Computed properties of NaCaAt3 (P63/mmc)

This crystal was built from CsCaAt3 (P63/mmc; itself a constructed crystal) by replacing Cs by Na.

Structure relaxed by r2SCAN in our DFT code. Also run on that structure: the hybrid HSE06 (VASP). Relaxed separately: PBEsol (our DFT code).

Computing times, on virtual CPUs of a shared AMD EPYC server
Method | k-points | One run
r2SCAN (our DFT code) | 3×3×3 | 50 s on 2 CPUs
PBEsol (our DFT code) | 3×3×3 | 49 s on 1 CPU
r2SCAN+D3(BJ)-ATM (our DFT code) | 3×3×3 | 24 s on 2 CPUs
HLE17 (VASP) | 3×3×3 | not given
HSE06 (VASP) | 2×2×2 | not given
DD-r2SCANH (VASP) | 2×2×2 | not given
One run is the wall time to compute the 10-atom cell from scratch, at fixed geometry with those k-points, plus any analysis of its bands, orbitals and charges, which differs between methods. One run of DD-r2SCANH (VASP) leaves out the run for its permittivity.

Spin-orbit coupling splits the 6p bands of At by 2 eV or more, so the gaps, masses and densities of states of a method without it are rough.

The crystal is hexagonal (P63/mmc). Its primitive cell in fractional coordinates:
a, b, c = 8.536, 8.536, 7.705 Å; α, β, γ = 90°, 90°, 120°
Ca 0 0 0.5
Ca 0 0 0
Na 0.3333 0.6667 0.75
Na 0.6667 0.3333 0.25
At 0.8271 0.6542 0.75
At 0.1729 0.3458 0.25
At 0.1729 0.8271 0.25
At 0.8271 0.1729 0.75
At 0.3458 0.1729 0.75
At 0.6542 0.8271 0.25

Property | r2SCAN | HSE06 | PBEsol
Band gap (eV) | 2.23 | 2.46 | 1.53
Formation energy (eV/atom) | −1.537 | n/a | −1.258
Volume per atom (Å³) | 48.62 | n/a | 45.62
Harmonic-mean electron mass (m_e) | 0.290 | n/a | 0.239
Harmonic-mean hole mass (m_e) | 0.88 | n/a | 0.77

In r2SCAN the gap is direct; the valence edge is mainly At p; the conduction edge is mainly Na s. The hybrid DD-r2SCANH in the program VASP disagrees on the band gap, giving 3.64 eV. HLE17 in the program VASP disagrees on the harmonic-mean hole mass, giving 1.16 m_e.

At 0 K, r2SCAN finds it unstable, with imaginary vibration at the zone centre (down to 78i cm⁻¹).